Relaxed structures: GaSb/In0.375Al0.625As0.6875Sb0.3125 on In0.375Al0.625As0.6875Sb0.3125(001)

Each layer is strained to the substrate's lattice, and an alloy is one quasirandom cell.

Bulk GaSb, strained in its (001) plane (GaSb), relaxed in r2SCAN+rVV10:
{"group": "I-4m2", "cell": {"a": 4.223, "c": 6.229}, "sites": [["Ga", "2a", 0, 0, 0], ["Sb", "2d", 0, 0.5, 0.75]]}

Bulk In0.375Al0.625As0.6875Sb0.3125, strained in its (001) plane (10 Al, 11 As, 6 In and 5 Sb atoms), relaxed in r2SCAN+rVV10:
32
Lattice="8.4457 0 0 0 8.4457 0 0 0 11.9105" pbc="T T T"
Al 4.231 4.244 0.516
Al 0.002 4.373 0.57
Al 4.314 8.405 0.612
In 8.359 8.311 0.679
Sb 6.331 4.336 2.107
Sb 2.122 4.357 2.105
Sb 2.216 8.331 2.214
As 6.215 8.302 2.203
In 6.378 2.039 3.657
In 2.038 2.152 3.753
Al 6.291 6.387 3.778
Al 2.146 6.308 3.879
As 8.423 6.351 5.132
As 4.244 6.233 5.228
As 8.407 2.096 5.303
Sb 4.239 2.2 5.393
In 8.425 4.264 6.784
Al 4.238 4.372 6.847
In 4.224 8.304 6.843
In 0 8.405 6.808
As 2.218 4.272 8.282
As 6.226 4.275 8.29
As 2.117 8.409 8.386
As 6.332 8.41 8.387
Al 2.248 2.123 9.622
Al 6.213 2.137 9.603
Al 2.142 6.326 9.708
Al 6.314 6.316 9.695
Sb 8.442 2.182 11.028
As 8.44 6.259 10.954
As 4.247 2.087 11.12
As 4.242 6.349 11.082

A superlattice of the two layers (15 Al, 15 As, 24 Ga, 9 In and 33 Sb atoms), relaxed in r2SCAN:
96
Lattice="8.4457 0 0 0 8.4457 0 0 0 36.5695" pbc="T T T"
Ga 8.408 4.272 0.725
Ga 8.435 8.413 0.755
Ga 4.248 4.374 0.854
Ga 4.218 8.338 0.858
Sb 2.076 4.271 2.312
Sb 6.362 4.273 2.372
Sb 2.079 8.408 2.351
Sb 6.353 8.409 2.361
Ga 2.102 2.125 3.84
Ga 6.337 2.113 3.865
Ga 2.072 6.329 3.929
Ga 6.364 6.343 3.954
Sb 0.003 2.117 5.423
Sb 4.214 2.117 5.411
Sb 4.213 6.334 5.446
Sb 0.002 6.337 5.511
Ga 0.003 0.025 7.01
Ga 4.218 0.01 6.984
Ga 0 4.204 7.012
Ga 4.22 4.216 6.987
Sb 2.115 0.006 8.549
Sb 6.33 0.005 8.547
Sb 2.116 4.217 8.55
Sb 6.329 4.217 8.549
Ga 2.112 2.11 10.098
Ga 6.337 2.112 10.102
Ga 2.112 6.334 10.097
Ga 6.337 6.332 10.102
Sb 4.221 2.105 11.634
Sb 0.006 2.113 11.65
Sb 0.006 6.325 11.662
Sb 4.221 6.332 11.652
Ga 0.006 0.004 13.202
Ga 4.228 0.009 13.191
Ga 0.019 4.21 13.224
Ga 4.212 4.204 13.184
Sb 2.125 0.01 14.747
Sb 6.333 0.014 14.741
Sb 6.317 4.197 14.727
Sb 2.14 4.197 14.783
Ga 6.306 6.322 16.239
Ga 6.322 2.112 16.317
Ga 2.154 6.347 16.285
Ga 2.136 2.08 16.359
Sb 8.433 6.284 17.73
Sb 4.252 2.061 17.941
Sb 8.433 2.134 17.864
Sb 4.253 6.351 17.86
Al 4.23 4.239 19.425
Al 0.001 4.271 19.378
In 8.354 8.363 19.539
Al 4.343 8.39 19.551
Sb 2.092 4.342 20.957
Sb 6.36 4.324 20.962
Sb 2.204 8.328 21.086
As 6.248 8.298 21.108
In 6.377 2.044 22.539
In 2.034 2.148 22.623
Al 6.319 6.368 22.646
Al 2.125 6.295 22.732
As 8.427 6.342 24.008
As 4.242 6.22 24.059
As 8.408 2.093 24.174
Sb 4.233 2.201 24.255
In 8.428 4.258 25.649
Al 4.236 4.375 25.693
In 4.223 8.291 25.679
In 0.002 8.401 25.671
As 2.224 4.271 27.125
As 6.22 4.276 27.13
As 2.125 8.407 27.231
As 6.325 8.409 27.23
Al 6.208 2.141 28.437
Al 2.251 2.126 28.456
Al 2.145 6.322 28.543
Al 6.307 6.314 28.529
Sb 8.441 2.197 29.848
As 8.438 6.25 29.767
As 4.239 6.349 29.912
As 4.245 2.094 29.95
Al 4.231 4.248 31.256
Al 0 4.382 31.311
Al 4.312 8.411 31.337
In 8.36 8.313 31.375
Sb 6.327 4.349 32.844
Sb 2.123 4.372 32.843
Sb 2.203 8.342 32.915
As 6.227 8.309 32.896
In 6.389 2.032 34.358
In 2.007 2.151 34.461
Al 6.291 6.42 34.487
Al 2.137 6.34 34.595
As 4.24 6.358 35.939
As 8.413 6.364 35.862
As 8.394 2.104 36.038
Sb 4.232 2.129 36.069
